Relaxed structures: Cmcm ZrSi2(010) on Pnma Ca3SiO(100)

9 cells of ZrSi2(010) on 2 of Ca3SiO(100), with [100] along [01-1]; the film is strained by +4.1% and −1.3% in the plane and −1.0% along its normal. The learned potential PET-MAD placed the film on the substrate, for up to three pairs of terminations. DFT then relaxed up to 6 Å on each side of the interface, with the rest of the substrate held and the rest of the film rigid, and the same atoms of each slab alone.

The interface (84 Ca, 28 O, 100 Si and 36 Zr atoms), relaxed in r2SCAN+rVV10:
248
Lattice="6.652 9.3745 0 -6.652 9.3745 0 0 0 50.4" pbc="T T F"
Ca -1.171 4.658 6.588
Ca -1.175 9.407 6.587
Ca 5.477 9.407 6.587
Ca -1.171 14.033 6.588
Ca -3.563 11.72 7.714
Ca 3.089 11.72 7.714
O -3.15 4.664 7.793
Ca -3.307 7.03 7.828
Ca 3.345 7.03 7.828
O -3.151 9.399 7.793
O 3.501 9.399 7.793
O -3.15 14.038 7.793
Si -0.09 2.344 8.029
Si -0.15 7.036 7.973
Si -0.09 11.719 8.029
Si -0.15 16.411 7.973
Ca 1.514 4.781 9.243
Ca -5.136 9.281 9.242
Ca 1.515 9.281 9.242
Ca 1.514 14.156 9.243
Ca -1.832 4.543 9.671
Ca -1.832 9.516 9.672
Ca 4.82 9.516 9.672
Ca -1.832 13.918 9.671
Ca 0.231 2.344 11.15
O -0.006 4.683 11.147
Si -3.369 7.032 11.113
Ca -0.169 7.031 11.121
Si 3.283 7.032 11.113
O -0.005 9.379 11.148
O 6.647 9.379 11.148
Ca 0.231 11.719 11.15
O -0.006 14.057 11.147
Ca -0.169 16.405 11.121
Si -3.358 11.719 11.187
Si 3.294 11.719 11.187
Ca 1.707 4.842 12.728
Ca -4.945 9.219 12.728
Ca 1.707 9.219 12.728
Ca 1.707 14.217 12.728
Ca -1.619 4.532 12.817
Ca -1.619 9.53 12.817
Ca 5.033 9.53 12.817
Ca -1.619 13.907 12.817
Si -0.003 2.344 14.447
O -3.326 4.687 14.43
O 3.326 4.687 14.43
Ca -3.108 7.031 14.433
Si 0.003 7.031 14.414
Ca 3.544 7.031 14.433
O -3.326 9.374 14.43
O 3.326 9.374 14.43
Ca -3.544 11.718 14.427
Si -0.003 11.718 14.447
Ca 3.108 11.718 14.427
Si 0.003 16.405 14.414
Ca 1.619 4.842 16.044
Ca -5.033 9.219 16.044
Ca 1.619 9.219 16.044
Ca 1.619 14.217 16.044
Ca -1.707 4.532 16.133
Ca -1.707 9.53 16.133
Ca 4.945 9.53 16.133
Ca -1.707 13.907 16.133
O 0 0 17.746
Ca 0.218 2.344 17.743
O 0 4.687 17.746
Si -3.329 7.031 17.73
Ca -0.218 7.031 17.749
Si 3.323 7.031 17.73
O 0 9.374 17.746
Ca 0.218 11.718 17.743
O 0 14.062 17.746
Ca -0.218 16.405 17.749
Si -3.323 11.718 17.763
Si 3.329 11.718 17.763
Ca -1.619 4.532 19.449
Ca 1.707 4.842 19.36
Ca -4.945 9.219 19.36
Ca 1.707 9.219 19.36
Ca -1.619 9.53 19.449
Ca 5.033 9.53 19.449
Ca -1.619 13.907 19.449
Ca 1.707 14.217 19.36
Si 0.003 7.031 21.046
Si 0.003 16.405 21.046
Si -0.003 2.344 21.079
O -3.326 4.687 21.062
O 3.326 4.687 21.062
Ca -3.108 7.031 21.065
Ca 3.544 7.031 21.065
O -3.326 9.374 21.062
O 3.326 9.374 21.062
Ca -3.544 11.718 21.059
Si -0.003 11.718 21.079
Ca 3.108 11.718 21.059
Ca 1.619 4.842 22.676
Ca -5.033 9.219 22.676
Ca 1.619 9.219 22.676
Ca 1.619 14.217 22.676
Ca -1.707 4.532 22.765
Ca -1.707 9.53 22.765
Ca 4.945 9.53 22.765
Ca -1.707 13.907 22.765
Ca 0.089 2.357 24.348
Si -3.321 7.031 24.307
Si 3.351 7.017 24.319
Si -3.295 11.736 24.324
O -0.008 4.707 24.356
Ca -0.22 7.022 24.369
O 0.006 9.361 24.404
Ca 0.125 11.708 24.404
Si 3.314 11.698 24.38
O 0.002 14.067 24.4
Ca -0.17 16.414 24.382
O -0.002 18.743 24.357
Ca -4.746 9.381 25.788
Ca 1.858 4.745 25.881
Ca 1.869 9.205 25.895
Ca 1.862 14.138 25.856
Ca -1.583 4.654 26.245
Ca 5.085 9.393 26.235
Ca -1.57 14.027 26.237
Ca -1.538 9.43 26.258
Si 0.138 2.397 27.336
O 3.253 4.687 27.632
O 3.229 9.277 27.648
O -3.392 9.433 27.559
O 3.211 14.044 27.605
Si 0.135 16.454 27.626
Si -0.055 6.98 27.659
Si 0.093 11.706 27.726
Ca -3.147 7.073 27.925
Ca 3.462 11.687 27.895
Ca 3.718 6.983 28.141
Ca -3 11.736 28.066
Ca -5.32 9.518 28.774
Ca 1.308 4.648 28.978
Ca 1.292 9.255 29.015
Ca 1.363 14.092 28.963
Si -0.463 2.426 29.632
Si -0.968 6.697 30.076
Si -0.515 11.82 30.226
Si -0.02 16.727 30.194
Si 4.404 10.794 30.821
Si 3.627 5.538 31.06
Si -3.65 9.819 31.147
Zr -1.768 4.035 31.54
Zr -4.061 7.225 31.631
Zr 0.316 0.799 31.692
Zr 4.167 8.15 31.698
Zr -1.05 9.294 31.66
Zr 1.89 11.404 31.711
Zr -3.118 12.331 31.685
Si 2.322 14.003 31.654
Zr -0.374 14.39 31.711
Zr 1.161 6.269 31.763
Si 1.576 8.794 31.802
Si -0.679 2.493 33.709
Si 2.291 4.553 33.726
Si -0.312 5.056 33.74
Si -2.878 5.631 33.727
Si -2.528 8.225 33.747
Si -2.148 10.802 33.745
Si -4.754 11.334 33.745
Si 2.673 7.154 33.84
Si 0.049 7.725 33.783
Si -5.105 8.718 33.752
Si 5.594 9.204 33.811
Si 3.03 9.775 33.784
Si 0.409 10.294 33.807
Si 3.414 12.409 33.774
Si 0.804 12.926 33.793
Si -1.791 13.39 33.809
Si 1.161 15.502 33.778
Si -1.424 15.995 33.756
Zr 0.804 3.52 35.919
Zr 3.76 5.604 35.919
Zr -1.413 6.645 35.919
Zr 1.543 8.728 35.919
Zr -3.631 9.77 35.919
Zr 4.499 10.812 35.919
Zr -0.674 11.853 35.919
Zr 2.282 13.936 35.919
Zr 0.065 17.061 35.919
Si 0.436 0.916 36.678
Si -1.782 4.04 36.678
Si 1.175 6.124 36.678
Si -3.999 7.165 36.678
Si 4.131 8.207 36.678
Si -1.043 9.249 36.678
Si 1.914 11.332 36.678
Si -3.26 12.373 36.678
Si -0.303 14.457 36.678
Si -0.302 5.08 38.237
Si 2.654 7.163 38.237
Si -2.519 8.205 38.237
Si 5.611 9.246 38.237
Si 0.437 10.288 38.237
Si -4.737 11.329 38.237
Si 3.393 12.371 38.237
Si -1.78 13.413 38.237
Si 1.176 15.496 38.237
Zr -0.672 2.477 39
Zr 2.284 4.56 39
Zr -2.889 5.601 39
Zr 0.067 7.685 39
Zr -5.107 8.726 39
Zr 3.023 9.768 39
Zr -2.15 10.809 39
Zr 0.806 12.893 39
Zr -1.411 16.017 39
Si 0.437 0.914 41.124
Si -1.78 4.039 41.124
Si 1.176 6.122 41.124
Si -3.998 7.164 41.124
Si 4.133 8.205 41.124
Si -1.041 9.247 41.124
Si 1.915 11.33 41.124
Si -3.259 12.372 41.124
Si -0.302 14.455 41.124
Si 0.806 3.521 41.168
Si 3.763 5.605 41.168
Si -1.411 6.646 41.168
Si 1.545 8.729 41.168
Si -3.628 9.771 41.168
Si 4.502 10.813 41.168
Si -0.672 11.854 41.168
Si 2.285 13.937 41.168
Si 0.067 17.062 41.168
Zr -0.306 5.08 43.247
Zr 2.65 7.163 43.247
Zr -2.523 8.204 43.247
Zr 5.607 9.246 43.247
Zr 0.433 10.288 43.247
Zr -4.741 11.329 43.247
Zr 3.389 12.371 43.247
Zr -1.784 13.413 43.247
Zr 1.172 15.496 43.247
Si -0.677 2.475 43.764
Si 2.28 4.558 43.764
Si -2.894 5.6 43.764
Si 0.062 7.683 43.764
Si -5.111 8.725 43.764
Si 3.019 9.766 43.764
Si -2.155 10.808 43.764
Si 0.801 12.891 43.764
Si -1.416 16.016 43.764

The strained slab of Cmcm ZrSi2(010) alone (72 Si and 36 Zr atoms), relaxed in r2SCAN+rVV10:
108
Lattice="6.652 9.3745 0 -6.652 9.3745 0 0 0 25.92" pbc="T T F"
Si 0.705 3.525 6.653
Si 3.661 5.609 6.653
Si -1.512 6.65 6.653
Si 1.444 8.733 6.653
Si -3.73 9.775 6.653
Si 4.401 10.817 6.653
Si -0.773 11.858 6.653
Si 2.183 13.941 6.653
Si -0.034 17.066 6.653
Zr 0.337 0.922 7.175
Zr -1.881 4.047 7.175
Zr 1.076 6.13 7.175
Zr -4.098 7.172 7.175
Zr 4.032 8.213 7.175
Zr -1.142 9.255 7.175
Zr 1.815 11.338 7.175
Zr -3.359 12.38 7.175
Zr -0.403 14.463 7.175
Si -0.769 2.488 9.253
Si 2.188 4.571 9.253
Si -0.399 5.089 9.296
Si -2.986 5.613 9.253
Si 2.558 7.172 9.296
Si -0.03 7.696 9.253
Si -2.616 8.213 9.296
Si -5.203 8.738 9.253
Si 5.514 9.255 9.296
Si 2.927 9.779 9.253
Si 0.341 10.297 9.296
Si -2.247 10.821 9.253
Si -4.833 11.338 9.296
Si 3.297 12.38 9.296
Si 0.709 12.904 9.253
Si -1.877 13.421 9.296
Si 1.08 15.505 9.296
Si -1.508 16.029 9.253
Zr 0.709 3.526 11.421
Zr 3.665 5.61 11.421
Zr -1.509 6.651 11.421
Zr 1.448 8.734 11.421
Zr -3.726 9.776 11.421
Zr 4.404 10.818 11.421
Zr -0.769 11.859 11.421
Zr 2.187 13.942 11.421
Zr -0.03 17.067 11.421
Si 0.34 0.922 12.18
Si -1.877 4.046 12.18
Si 1.08 6.13 12.18
Si -4.094 7.171 12.18
Si 4.036 8.213 12.18
Si -1.138 9.255 12.18
Si 1.819 11.338 12.18
Si -3.355 12.379 12.18
Si -0.399 14.463 12.18
Si -0.397 5.086 13.739
Si 2.559 7.169 13.739
Si -2.615 8.211 13.739
Si 5.516 9.252 13.739
Si 0.342 10.294 13.739
Si -4.832 11.335 13.739
Si 3.298 12.377 13.739
Si -1.875 13.419 13.739
Si 1.081 15.502 13.739
Zr -0.767 2.483 14.503
Zr 2.189 4.566 14.503
Zr -2.985 5.607 14.503
Zr -0.028 7.691 14.503
Zr -5.202 8.732 14.503
Zr 2.928 9.774 14.503
Zr -2.245 10.816 14.503
Zr 0.711 12.899 14.503
Zr -1.506 16.023 14.503
Si 0.342 0.92 16.627
Si -1.875 4.045 16.627
Si 1.081 6.128 16.627
Si -4.093 7.17 16.627
Si 4.037 8.211 16.627
Si -1.136 9.253 16.627
Si 1.82 11.336 16.627
Si -3.354 12.378 16.627
Si -0.397 14.461 16.627
Si 0.711 3.527 16.67
Si 3.668 5.611 16.67
Si -1.506 6.652 16.67
Si 1.45 8.736 16.67
Si -3.723 9.777 16.67
Si 4.407 10.819 16.67
Si -0.767 11.86 16.67
Si 2.189 13.944 16.67
Si -0.028 17.068 16.67
Zr -0.401 5.086 18.749
Zr 2.555 7.169 18.749
Zr -2.619 8.21 18.749
Zr 5.512 9.252 18.749
Zr 0.338 10.294 18.749
Zr -4.836 11.335 18.749
Zr 3.294 12.377 18.749
Zr -1.879 13.418 18.749
Zr 1.077 15.502 18.749
Si -0.772 2.481 19.267
Si 2.185 4.564 19.267
Si -2.989 5.606 19.267
Si -0.033 7.689 19.267
Si -5.207 8.731 19.267
Si 2.924 9.772 19.267
Si -2.25 10.814 19.267
Si 0.706 12.897 19.267
Si -1.511 16.022 19.267

The interface (84 Ca, 28 O, 100 Si and 36 Zr atoms), relaxed in r2SCAN+rVV10:
248
Lattice="6.652 9.3745 0 -6.652 9.3745 0 0 0 50.4" pbc="T T F"
Ca 1.132 4.714 6.573
Ca -5.52 9.354 6.573
Ca 1.132 9.354 6.573
Ca 1.133 14.089 6.573
Ca -3.091 7.03 7.677
Ca 3.561 7.03 7.677
O 3.124 4.708 7.763
O -3.528 9.35 7.763
O 3.124 9.35 7.763
Ca -3.33 11.718 7.786
Ca 3.322 11.718 7.786
O 3.124 14.083 7.763
Si 0.129 2.345 7.98
Si 0.075 7.033 8.016
Si 0.129 11.719 7.98
Si 0.075 16.407 8.016
Ca -1.55 4.599 9.283
Ca -1.551 9.461 9.283
Ca 5.101 9.461 9.283
Ca -1.55 13.974 9.283
Ca 1.805 4.823 9.624
Ca -4.848 9.234 9.624
Ca 1.804 9.234 9.624
Ca 1.805 14.197 9.624
Ca 0.161 2.344 11.114
O 0.014 4.689 11.144
Ca -0.231 7.03 11.148
O -6.638 9.372 11.144
O 0.014 9.372 11.144
Si -3.271 11.72 11.121
Ca 0.161 11.718 11.114
Si 3.381 11.72 11.121
O 0.014 14.063 11.144
Ca -0.231 16.405 11.148
Si -3.287 7.034 11.151
Si 3.365 7.034 11.151
Ca 1.707 4.842 12.724
Ca -4.945 9.219 12.724
Ca 1.707 9.219 12.724
Ca 1.707 14.217 12.724
Ca -1.619 4.532 12.813
Ca -1.619 9.53 12.813
Ca 5.033 9.53 12.813
Ca -1.619 13.907 12.813
Si -0.003 2.344 14.443
O -3.326 4.687 14.426
O 3.326 4.687 14.426
Ca -3.108 7.031 14.429
Si 0.003 7.031 14.41
Ca 3.544 7.031 14.429
O -3.326 9.374 14.426
O 3.326 9.374 14.426
Ca -3.544 11.718 14.423
Si -0.003 11.718 14.443
Ca 3.108 11.718 14.423
Si 0.003 16.405 14.41
Ca 1.619 4.842 16.04
Ca -5.033 9.219 16.04
Ca 1.619 9.219 16.04
Ca 1.619 14.217 16.04
Ca -1.707 4.532 16.129
Ca -1.707 9.53 16.129
Ca 4.945 9.53 16.129
Ca -1.707 13.907 16.129
O 0 0 17.742
Ca 0.218 2.344 17.739
O 0 4.687 17.742
Si -3.329 7.031 17.726
Ca -0.218 7.031 17.745
Si 3.323 7.031 17.726
O 0 9.374 17.742
Ca 0.218 11.718 17.739
O 0 14.062 17.742
Ca -0.218 16.405 17.745
Si -3.323 11.718 17.759
Si 3.329 11.718 17.759
Ca -1.619 4.532 19.445
Ca 1.707 4.842 19.356
Ca -4.945 9.219 19.356
Ca 1.707 9.219 19.356
Ca -1.619 9.53 19.445
Ca 5.033 9.53 19.445
Ca -1.619 13.907 19.445
Ca 1.707 14.217 19.356
Si 0.003 7.031 21.042
Si 0.003 16.405 21.042
Si -0.003 2.344 21.075
O -3.326 4.687 21.058
O 3.326 4.687 21.058
Ca -3.108 7.031 21.061
Ca 3.544 7.031 21.061
O -3.326 9.374 21.058
O 3.326 9.374 21.058
Ca -3.544 11.718 21.056
Si -0.003 11.718 21.075
Ca 3.108 11.718 21.056
Ca 1.619 4.842 22.672
Ca -5.033 9.219 22.672
Ca 1.619 9.219 22.672
Ca 1.619 14.217 22.672
Ca -1.707 4.532 22.761
Ca -1.707 9.53 22.761
Ca 4.945 9.53 22.761
Ca -1.707 13.907 22.761
Si 3.283 7.016 24.311
Si -3.361 11.736 24.347
Si 3.316 11.719 24.338
Ca 0.173 2.337 24.375
O -0.01 4.688 24.395
Ca -0.117 7.045 24.406
Si -3.321 7.053 24.365
O -0.015 9.39 24.398
O 6.644 9.38 24.353
Ca 0.231 11.731 24.36
O -0.001 14.047 24.351
Ca -0.073 16.394 24.351
Ca 4.778 9.358 25.827
Ca -1.824 4.62 25.898
Ca -1.833 9.557 25.936
Ca -1.821 14.007 25.92
Ca 1.613 4.73 26.193
Ca 1.576 9.322 26.22
Ca -5.049 9.369 26.2
Ca 1.623 14.103 26.207
Si -0.104 16.363 27.346
Si -0.127 2.305 27.634
O -3.199 4.718 27.616
O 3.403 9.315 27.573
O -3.24 14.072 27.641
Si -0.081 7.056 27.728
O -3.217 9.484 27.659
Si 0.075 11.783 27.654
Ca -3.458 7.073 27.906
Ca 3.156 11.682 27.924
Ca 2.998 7.015 28.083
Ca -3.72 11.779 28.152
Ca 5.334 9.239 28.795
Ca -1.35 4.672 28.982
Ca -1.269 9.514 29.028
Ca -1.282 14.115 28.991
Si 0.485 16.346 29.648
Si 0.988 12.071 30.076
Si 0.048 2.041 30.204
Si 0.541 6.952 30.233
Si -4.372 7.982 30.832
Si -3.593 13.24 31.068
Si 3.687 8.959 31.18
Zr 4.101 11.554 31.644
Zr 1.804 14.746 31.552
Zr 0.408 4.384 31.721
Si -2.287 4.777 31.677
Zr 3.153 6.445 31.695
Zr -1.855 7.375 31.722
Zr 1.083 9.484 31.67
Zr -4.132 10.629 31.709
Zr -0.276 17.981 31.704
Si -1.542 9.986 31.812
Zr -1.126 12.513 31.778
Si 2.916 13.147 33.74
Si -2.254 14.228 33.739
Si 0.717 16.288 33.721
Si 1.462 2.784 33.768
Si -1.122 3.277 33.791
Si 1.827 5.389 33.819
Si -0.765 5.854 33.805
Si -3.377 6.37 33.787
Si 4.79 7.446 33.757
Si 2.186 7.977 33.756
Si -0.372 8.486 33.818
Si -2.992 9.006 33.797
Si -5.557 9.575 33.824
Si 5.142 10.061 33.765
Si 2.565 10.554 33.758
Si -0.012 11.054 33.795
Si 0.35 13.725 33.753
Si -2.637 11.625 33.853
Zr -0.028 1.719 35.931
Zr -2.245 4.843 35.931
Zr 0.711 6.927 35.931
Zr -4.463 7.968 35.931
Zr 3.668 9.01 35.931
Zr -1.506 10.051 35.931
Zr 1.45 12.135 35.931
Zr -3.723 13.176 35.931
Zr -0.767 15.259 35.931
Si 0.343 4.322 36.69
Si 3.3 6.405 36.69
Si -1.874 7.447 36.69
Si 1.082 9.53 36.69
Si -4.092 10.572 36.69
Si 4.039 11.613 36.69
Si -1.135 12.655 36.69
Si 1.821 14.738 36.69
Si -0.396 17.863 36.69
Si -1.134 3.278 38.249
Si 1.823 5.361 38.249
Si -3.351 6.403 38.249
Si 4.779 7.444 38.249
Si -0.395 8.486 38.249
Si -5.568 9.528 38.249
Si 2.562 10.569 38.249
Si -2.612 11.611 38.249
Si 0.345 13.694 38.249
Zr 1.453 2.758 39.012
Zr -0.765 5.883 39.012
Zr 2.192 7.966 39.012
Zr -2.982 9.008 39.012
Zr 5.148 10.049 39.012
Zr -0.026 11.091 39.012
Zr 2.931 13.174 39.012
Zr -2.243 14.216 39.012
Zr 0.714 16.299 39.012
Si 0.344 4.32 41.137
Si 3.301 6.403 41.137
Si -1.873 7.445 41.137
Si 1.083 9.528 41.137
Si -4.09 10.57 41.137
Si 4.04 11.611 41.137
Si -1.134 12.653 41.137
Si 1.823 14.736 41.137
Si -0.395 17.861 41.137
Si -0.025 1.72 41.18
Si -2.243 4.845 41.18
Si 0.714 6.928 41.18
Si -4.46 7.969 41.18
Si 3.67 9.011 41.18
Si -1.504 10.053 41.18
Si 1.453 12.136 41.18
Si -3.721 13.177 41.18
Si -0.764 15.261 41.18
Zr -1.138 3.278 43.259
Zr 1.819 5.361 43.259
Zr -3.355 6.403 43.259
Zr 4.775 7.444 43.259
Zr -0.399 8.486 43.259
Zr -5.572 9.527 43.259
Zr 2.558 10.569 43.259
Zr -2.616 11.611 43.259
Zr 0.34 13.694 43.259
Si 1.448 2.756 43.777
Si -0.769 5.881 43.777
Si 2.187 7.965 43.777
Si -2.987 9.006 43.777
Si 5.144 10.048 43.777
Si -0.03 11.089 43.777
Si 2.926 13.172 43.777
Si -2.248 14.214 43.777
Si 0.709 16.297 43.777

The interface (84 Ca, 28 O, 100 Si and 36 Zr atoms), relaxed in r2SCAN+rVV10:
248
Lattice="6.652 9.3745 0 -6.652 9.3745 0 0 0 50.4" pbc="T T F"
Ca 0.983 4.698 6.64
Ca 0.983 14.072 6.64
Ca -1.024 9.383 6.656
Ca 5.628 9.383 6.656
O 2.995 4.676 7.804
Ca -3.203 6.996 7.812
Ca 3.449 6.996 7.812
O -3.03 9.363 7.822
O 3.622 9.363 7.822
Ca -3.449 11.7 7.809
Ca 3.203 11.7 7.809
O 2.995 14.05 7.804
Si 0.02 2.321 8.067
Si -0.047 7.003 8.065
Si 0.02 11.696 8.067
Si -0.047 16.378 8.065
Ca -5.049 9.251 9.326
Ca 1.603 9.251 9.326
Ca -1.632 4.564 9.384
Ca -1.632 13.938 9.384
Ca 1.727 4.808 9.677
Ca -1.764 9.495 9.715
Ca 4.888 9.495 9.715
Ca 1.727 14.183 9.677
Ca 0.203 2.337 11.201
O -0.011 4.684 11.218
Ca -0.206 7.028 11.202
Si -3.334 7.051 11.182
Si 3.318 7.051 11.182
O -6.636 9.372 11.215
O 0.016 9.372 11.215
Si -3.316 11.746 11.208
Ca 0.203 11.711 11.201
Si 3.336 11.746 11.208
O -0.011 14.058 11.218
Ca -0.206 16.402 11.202
Ca 1.707 4.842 12.791
Ca -4.945 9.219 12.791
Ca 1.707 9.219 12.791
Ca 1.707 14.217 12.791
Ca -1.619 4.532 12.88
Ca -1.619 9.53 12.88
Ca 5.033 9.53 12.88
Ca -1.619 13.907 12.88
Si -0.003 2.344 14.51
O -3.326 4.687 14.493
O 3.326 4.687 14.493
Ca -3.108 7.031 14.496
Si 0.003 7.031 14.477
Ca 3.544 7.031 14.496
O -3.326 9.374 14.493
O 3.326 9.374 14.493
Ca -3.544 11.718 14.491
Si -0.003 11.718 14.51
Ca 3.108 11.718 14.491
Si 0.003 16.405 14.477
Ca 1.619 4.842 16.107
Ca -5.033 9.219 16.107
Ca 1.619 9.219 16.107
Ca 1.619 14.217 16.107
Ca -1.707 4.532 16.196
Ca -1.707 9.53 16.196
Ca 4.945 9.53 16.196
Ca -1.707 13.907 16.196
O 0 0 17.809
Ca 0.218 2.344 17.807
O 0 4.687 17.809
Si -3.329 7.031 17.793
Ca -0.218 7.031 17.812
Si 3.323 7.031 17.793
O 0 9.374 17.809
Si -3.323 11.718 17.826
Ca 0.218 11.718 17.807
Si 3.329 11.718 17.826
O 0 14.062 17.809
Ca -0.218 16.405 17.812
Ca 1.707 4.842 19.423
Ca -4.945 9.219 19.423
Ca 1.707 9.219 19.423
Ca 1.707 14.217 19.423
Ca -1.619 4.532 19.512
Ca -1.619 9.53 19.512
Ca 5.033 9.53 19.512
Ca -1.619 13.907 19.512
Si -0.003 2.344 21.142
O -3.326 4.687 21.125
O 3.326 4.687 21.125
Ca -3.108 7.031 21.128
Si 0.003 7.031 21.109
Ca 3.544 7.031 21.128
O -3.326 9.374 21.125
O 3.326 9.374 21.125
Ca -3.544 11.718 21.123
Si -0.003 11.718 21.142
Ca 3.108 11.718 21.123
Si 0.003 16.405 21.109
Ca 1.619 4.842 22.739
Ca -5.033 9.219 22.739
Ca 1.619 9.219 22.739
Ca 1.619 14.217 22.739
Ca -1.707 4.532 22.828
Ca -1.707 9.53 22.828
Ca 4.945 9.53 22.828
Ca -1.707 13.907 22.828
Si -3.28 6.996 24.208
Si 3.318 7.028 24.262
Si 3.369 11.717 24.334
Ca 0.188 2.314 24.35
O 0.042 4.678 24.378
Ca -0.14 7.029 24.422
O -6.637 9.36 24.353
O 0.007 9.381 24.397
O -0.018 14.07 24.377
Ca -0.204 16.418 24.386
Si -3.38 11.696 24.461
Ca 0.155 11.735 24.485
Ca 1.937 4.84 26.046
Ca -4.748 9.025 26.002
Ca 1.879 9.389 26.081
Ca -1.642 14.09 26.248
Ca 1.86 14.232 26.18
Ca -1.449 4.466 26.263
Ca -1.608 9.304 26.342
Ca 5.141 9.616 26.407
Si 0.873 2.226 27.265
Si 0.314 7.007 27.438
Si -0.099 16.5 27.363
Si 0.066 11.815 27.487
O -3.138 4.616 27.652
O -3.283 8.772 27.73
O 3.302 9.594 27.777
O -3.267 14.047 27.856
Ca 3.109 11.896 28.544
Ca -2.605 6.666 28.572
Ca 3.577 7.456 28.649
Ca -2.856 11.887 28.643
Ca 1.345 4.647 29.078
Ca -5.069 9.013 29.07
Ca 0.603 9.446 29.147
Ca -0.189 14.342 29.22
Si 0.034 2.805 31.441
Si -2.898 4.887 31.508
Si -3.304 7.484 31.53
Si -0.735 7.989 31.511
Si 4.497 9.023 31.519
Si -3.599 10.123 31.515
Si -1.08 10.572 31.54
Si 1.58 11.115 31.501
Si 4.143 11.613 31.526
Si -1.801 15.795 31.526
Si 0.798 16.318 31.518
Si -0.366 5.38 31.558
Si 2.309 5.947 31.574
Si 1.965 8.496 31.596
Si -4.032 12.689 31.567
Si -1.548 13.145 31.558
Si 1.306 13.742 31.648
Si -6.324 9.566 31.676
Zr -1.424 3.823 33.736
Zr 0.785 6.956 33.729
Zr -2.172 9.035 33.746
Zr 3.014 10.074 33.749
Zr -5.128 11.126 33.733
Zr 0.059 12.155 33.711
Zr -2.908 14.242 33.764
Zr 2.281 15.292 33.761
Zr -0.695 17.36 33.762
Si 1.155 4.349 34.42
Si -1.793 6.429 34.433
Si 3.375 7.473 34.441
Si -4.758 8.52 34.426
Si 0.421 9.557 34.415
Si 5.595 10.597 34.43
Si -2.534 11.636 34.438
Si 2.643 12.681 34.435
Si -0.313 14.757 34.421
Si -0.318 5.388 36.013
Si -3.275 7.471 36.013
Si 1.899 8.513 36.013
Si -6.231 9.554 36.013
Si -1.057 10.596 36.013
Si 4.116 11.637 36.013
Si -4.014 12.679 36.013
Si 1.16 13.721 36.013
Si -1.797 15.804 36.013
Zr 0.052 2.785 36.776
Zr -2.905 4.868 36.776
Zr 2.269 5.909 36.776
Zr -0.687 7.993 36.776
Zr 4.486 9.034 36.776
Zr -3.644 10.076 36.776
Zr 1.53 11.117 36.776
Zr -1.427 13.201 36.776
Zr 0.791 16.326 36.776
Si -1.426 3.828 38.915
Si 1.16 4.346 38.888
Si -1.796 6.429 38.888
Si 0.791 6.953 38.915
Si 3.378 7.471 38.888
Si -4.753 8.512 38.888
Si -2.165 9.036 38.915
Si 0.421 9.554 38.888
Si 3.008 10.078 38.915
Si 5.595 10.595 38.888
Si -5.122 11.119 38.915
Si -2.535 11.637 38.888
Si 0.052 12.161 38.915
Si 2.639 12.678 38.888
Si -2.905 14.244 38.915
Si -0.318 14.762 38.888
Si 2.269 15.286 38.915
Si -0.687 17.369 38.915
Zr -0.316 5.389 41.002
Zr -3.273 7.473 41.002
Zr 1.901 8.514 41.002
Zr -6.229 9.556 41.002
Zr -1.055 10.598 41.002
Zr 4.118 11.639 41.002
Zr -4.012 12.681 41.002
Zr 1.162 13.722 41.002
Zr -1.795 15.806 41.002
Si 0.053 2.787 41.884
Si -2.903 4.87 41.884
Si 2.27 5.911 41.884
Si -0.686 7.995 41.884
Si 4.488 9.036 41.884
Si -3.642 10.078 41.884
Si 1.531 11.119 41.884
Si -1.425 13.203 41.884
Si 0.792 16.328 41.884
Si -1.427 3.828 43.591
Si 0.791 6.953 43.591
Si -2.166 9.036 43.591
Si 3.008 10.078 43.591
Si -5.122 11.12 43.591
Si 0.052 12.161 43.591
Si -2.905 14.244 43.591
Si 2.269 15.286 43.591
Si -0.688 17.369 43.591
Zr 1.163 4.349 43.872
Zr -1.794 6.433 43.872
Zr 3.38 7.474 43.872
Zr -4.75 8.516 43.872
Zr 0.424 9.557 43.872
Zr 5.597 10.599 43.872
Zr -2.533 11.641 43.872
Zr 2.641 12.682 43.872
Zr -0.316 14.765 43.872
